Relaxed structures: P213 RuSi(110) on F-43m ZnSe(110)

2 cells of RuSi(110) on 3 of ZnSe(110), with [1-10] along [1-1-2]; the film is strained by +4.0% and +4.0% in the plane and −2.8% along its normal. The learned potential PET-MAD placed the film on the substrate, for up to three pairs of terminations. DFT then relaxed up to 6 Å on each side of the interface, with the rest of the substrate held and the rest of the film rigid, and the same atoms of each slab alone.

The strained slab of P213 RuSi(110) alone (56 Ru and 56 Si atoms), relaxed in r2SCAN+rVV10:
112
Lattice="3.9914 5.6447 0 -7.9828 5.6447 0 0 0 35.84" pbc="T T F"
Si -2.421 2.049 6.965
Si -6.424 4.875 6.964
Ru 0.228 1.213 7.531
Ru -3.756 4.034 7.532
Si -1.519 4.908 7.592
Si -5.513 7.729 7.593
Ru 0.733 3.962 8.257
Ru -3.258 6.783 8.257
Ru -0.18 6.774 8.316
Ru -4.174 9.594 8.316
Si 2.25 5.797 8.787
Si -1.742 8.619 8.784
Ru -1.72 2.656 9.083
Ru -5.712 5.478 9.079
Si 0.547 2.048 9.653
Si -3.444 4.87 9.653
Si -0.425 4.922 10.063
Si -4.416 7.744 10.063
Si 0.558 7.662 10.644
Si -3.433 10.484 10.642
Ru 2.254 4.113 10.674
Ru -1.737 6.936 10.673
Ru -1.222 1.277 11.477
Ru -5.214 4.1 11.476
Ru -2.238 4.078 11.498
Ru -6.229 6.9 11.497
Si 0.27 3.08 12.275
Ru 0.263 5.512 12.251
Si -3.721 5.902 12.275
Ru -3.728 8.335 12.251
Si 2.584 4.966 12.851
Si -1.408 7.788 12.851
Si -2.446 2.084 13.31
Si -6.438 4.906 13.31
Ru 0.258 1.272 13.908
Ru -3.733 4.095 13.908
Si -1.434 4.899 13.884
Si -5.425 7.721 13.884
Ru 0.772 4.113 14.674
Ru -3.219 6.935 14.674
Ru -0.248 6.899 14.716
Ru -4.239 9.721 14.716
Ru -1.732 2.69 15.481
Ru -5.724 5.512 15.481
Si 2.266 5.902 15.505
Si -1.726 8.725 15.505
Si 0.588 2.143 16.081
Si -3.403 4.966 16.081
Si -0.451 4.906 16.54
Si -4.442 7.729 16.54
Ru 2.254 4.095 17.138
Ru -1.737 6.917 17.138
Si 0.562 7.721 17.114
Si -3.43 10.544 17.114
Ru -1.224 1.291 17.904
Ru -5.215 4.113 17.904
Ru -2.244 4.077 17.946
Ru -6.235 6.899 17.946
Si 0.27 3.08 18.735
Ru 0.263 5.512 18.711
Si -3.721 5.902 18.735
Ru -3.728 8.335 18.711
Si 2.584 4.966 19.311
Si -1.408 7.788 19.311
Si -2.446 2.084 19.77
Si -6.438 4.906 19.77
Si -1.434 4.899 20.344
Si -5.425 7.721 20.344
Ru 0.258 1.272 20.368
Ru -3.733 4.095 20.368
Ru 0.772 4.113 21.134
Ru -3.219 6.935 21.134
Ru -0.248 6.899 21.176
Ru -4.239 9.721 21.176
Ru -1.732 2.69 21.94
Ru -5.724 5.512 21.94
Si 2.266 5.902 21.965
Si -1.726 8.725 21.965
Si 0.588 2.143 22.541
Si -3.403 4.966 22.541
Si -0.451 4.906 23
Si -4.442 7.729 23
Ru 2.254 4.095 23.597
Ru -1.737 6.917 23.597
Si 0.562 7.721 23.574
Si -3.43 10.544 23.574
Ru -1.216 1.289 24.337
Ru -5.207 4.111 24.337
Ru -2.228 4.087 24.391
Ru -6.22 6.909 24.391
Si 0.349 3.111 25.202
Ru 0.251 5.523 25.174
Si -3.643 5.933 25.202
Ru -3.74 8.346 25.174
Si 2.606 4.905 25.768
Si -1.385 7.727 25.768
Si -2.347 2.201 26.192
Si -6.338 5.024 26.192
Ru 0.211 1.244 26.749
Ru -3.78 4.066 26.749
Si -1.326 4.974 27.023
Si -5.318 7.796 27.023
Ru 0.939 4.067 27.509
Ru -3.052 6.889 27.509
Ru -0.074 6.992 27.612
Ru -4.065 9.814 27.612
Si 2.244 6.051 28.124
Si -1.748 8.873 28.124
Ru -1.666 2.901 28.316
Ru -5.658 5.723 28.316
Si 0.679 2.065 28.854
Si -3.313 4.888 28.854
